Relaxed structures: P3121 B2O3(01-11) on Fd-3m C(111)

1 cell of B2O3(01-11) on 7 of C(111), with [2-1-10] along [1-21]; the film is strained by +0.8% and −2.2% in the plane and +0.2% along its normal. The learned potential PET-MAD placed the film on the substrate, for up to three pairs of terminations. DFT then relaxed up to 6 Å on each side of the interface, with the rest of the substrate held and the rest of the film rigid, and the same atoms of each slab alone.

The slab of Fd-3m C(111) alone (98 C and 7 H atoms), relaxed in r2SCAN+rVV10:
105
Lattice="0 4.3586 0 -8.8076 -2.1793 0 0 0 28" pbc="T T F"
H -7.548 -1.453 7.022
H -8.806 0.726 7.022
H -6.29 0.726 7.022
H -3.773 0.726 7.022
H -1.257 0.726 7.022
H -5.031 2.905 7.022
H -2.515 2.905 7.022
C -7.549 -1.453 8.122
C -6.291 0.726 8.122
C -3.774 0.726 8.122
C -1.258 0.726 8.122
C -5.032 2.905 8.122
C -2.516 2.905 8.122
C 0 2.905 8.122
C -6.29 -0.727 8.606
C -3.774 -0.727 8.606
C -7.549 1.452 8.606
C -5.032 1.452 8.606
C -2.516 1.452 8.606
C 0.001 1.452 8.606
C -1.258 3.631 8.606
C -6.291 -0.727 10.148
C -3.775 -0.727 10.148
C -7.549 1.452 10.148
C -5.033 1.453 10.148
C -2.516 1.453 10.148
C 0 1.452 10.148
C -1.258 3.632 10.148
C -7.549 0 10.66
C -5.033 0 10.66
C -2.516 0 10.66
C -6.291 2.179 10.66
C -3.774 2.179 10.66
C -1.258 2.179 10.66
C 0 4.358 10.66
C -7.549 0 12.198
C -5.033 0 12.198
C -2.517 0 12.198
C 0 0 12.198
C -6.291 2.179 12.198
C -3.775 2.179 12.198
C -1.258 2.179 12.198
C -7.549 -1.453 12.712
C -6.291 0.726 12.712
C -3.775 0.726 12.712
C -1.258 0.726 12.712
C -5.033 2.906 12.712
C -2.517 2.906 12.712
C 0 2.906 12.712
C -7.549 -1.453 14.253
C -6.291 0.726 14.253
C -3.775 0.726 14.253
C -1.258 0.726 14.253
C -5.033 2.906 14.253
C -2.517 2.906 14.253
C 0 2.906 14.253
C -6.291 -0.726 14.766
C -3.775 -0.726 14.766
C -7.549 1.453 14.766
C -5.033 1.453 14.766
C -2.517 1.453 14.766
C 0 1.453 14.766
C -1.258 3.632 14.766
C -6.291 -0.726 16.307
C -3.775 -0.726 16.307
C -7.549 1.453 16.307
C -5.033 1.453 16.307
C -2.517 1.453 16.307
C 0 1.453 16.307
C -1.258 3.632 16.307
C -7.549 0 16.821
C -5.033 0 16.821
C -2.517 0 16.821
C 0 0 16.821
C -6.291 2.179 16.821
C -3.775 2.179 16.821
C -1.258 2.179 16.821
C -7.557 -0.003 18.378
C -5.038 -0.002 18.378
C -2.525 0.002 18.379
C -0.005 0 18.378
C -6.3 2.179 18.377
C -3.781 2.178 18.377
C -1.264 2.179 18.378
C -7.556 -1.454 18.863
C -6.298 0.725 18.86
C -3.783 0.727 18.862
C -1.264 0.726 18.861
C -5.04 2.903 18.861
C -2.523 2.906 18.86
C -0.006 2.905 18.862
C -6.296 0.723 20.549
C -1.266 0.725 20.548
C -5.037 2.902 20.549
C -2.523 2.904 20.548
C -0.008 2.903 20.549
C -7.556 -1.457 20.554
C -3.779 0.724 20.553
C -6.296 -0.731 20.815
C -3.78 -0.729 20.818
C -7.556 1.448 20.815
C -5.038 1.449 20.818
C -0.007 1.449 20.816
C -2.523 1.452 20.818
C -1.266 3.63 20.816

The strained slab of P3121 B2O3(01-11) alone (30 B and 45 O atoms), relaxed in r2SCAN+rVV10:
75
Lattice="0 4.3586 0 -8.8076 -2.1793 0 0 0 30.24" pbc="T T F"
O -2.61 1.314 7.033
O -0.268 1.408 7.371
B -1.472 0.739 7.494
O -4.274 2.846 7.553
O -5.612 0.341 7.889
B -5.455 -1.025 7.965
B -3.401 1.908 7.984
O -1.542 -0.367 8.321
B -6.62 1.141 8.331
O -6.515 2.518 8.318
B -8.519 -0.498 8.594
O -7.781 0.629 8.818
O -3.179 1.596 9.316
B -1.038 -0.065 9.556
O -0.17 0.999 9.705
B -3.536 2.19 10.498
O -4.371 3.272 10.463
O -1.443 3.572 10.633
O -5.762 0.643 11.077
B -4.999 -0.418 11.476
O -7.065 2.503 11.52
B -6.929 1.138 11.57
O -3.136 1.606 11.68
B -8.123 -1.046 11.848
O -7.974 0.323 11.93
B -1.231 3.902 11.95
O -0.492 0.625 12.324
O -4.755 -0.734 12.791
B -2.735 2.154 12.877
O -1.901 3.236 12.931
B -5.088 -0.056 13.941
O -5.9 1.042 13.877
O -3.065 1.488 14.03
O -7.285 -1.559 14.485
B -8.47 -1.063 14.947
O -8.622 0.302 14.878
B -6.525 1.734 14.884
O -4.663 -0.603 15.121
O -0.694 0.305 15.333
B -2.79 1.752 15.346
B -0.839 3.302 15.262
O -2.015 2.805 15.739
O -6.277 1.445 16.205
B -4.257 -0.025 16.291
O -3.423 1.057 16.346
O -7.423 -1.138 17.291
O -4.588 -0.691 17.444
B -6.611 2.123 17.355
O 0 2.799 17.899
B -8.047 -0.445 18.298
O -1.337 0.302 18.292
B -1.184 3.296 18.361
O -6.187 1.599 18.556
B -2.373 1.12 18.657
O -2.233 2.482 18.697
B -4.32 -0.407 18.756
O -3.538 0.632 19.165
O -7.83 -0.768 19.607
B -5.776 2.189 19.734
O -4.942 -1.088 19.763
O -0.323 3.179 20.535
B -8.254 -0.052 20.684
O -6.119 1.596 20.921
O -1.519 0.625 21.42
B -0.783 3.858 21.649
O -7.751 -0.357 21.916
B -2.679 1.138 21.909
O -2.787 2.515 21.924
B -5.898 1.908 22.254
B -3.844 3.332 22.277
O -3.682 0.337 22.362
B -7.829 0.745 22.747
O -5.027 2.845 22.684
O -0.228 3.585 22.877
O -6.694 1.321 23.21
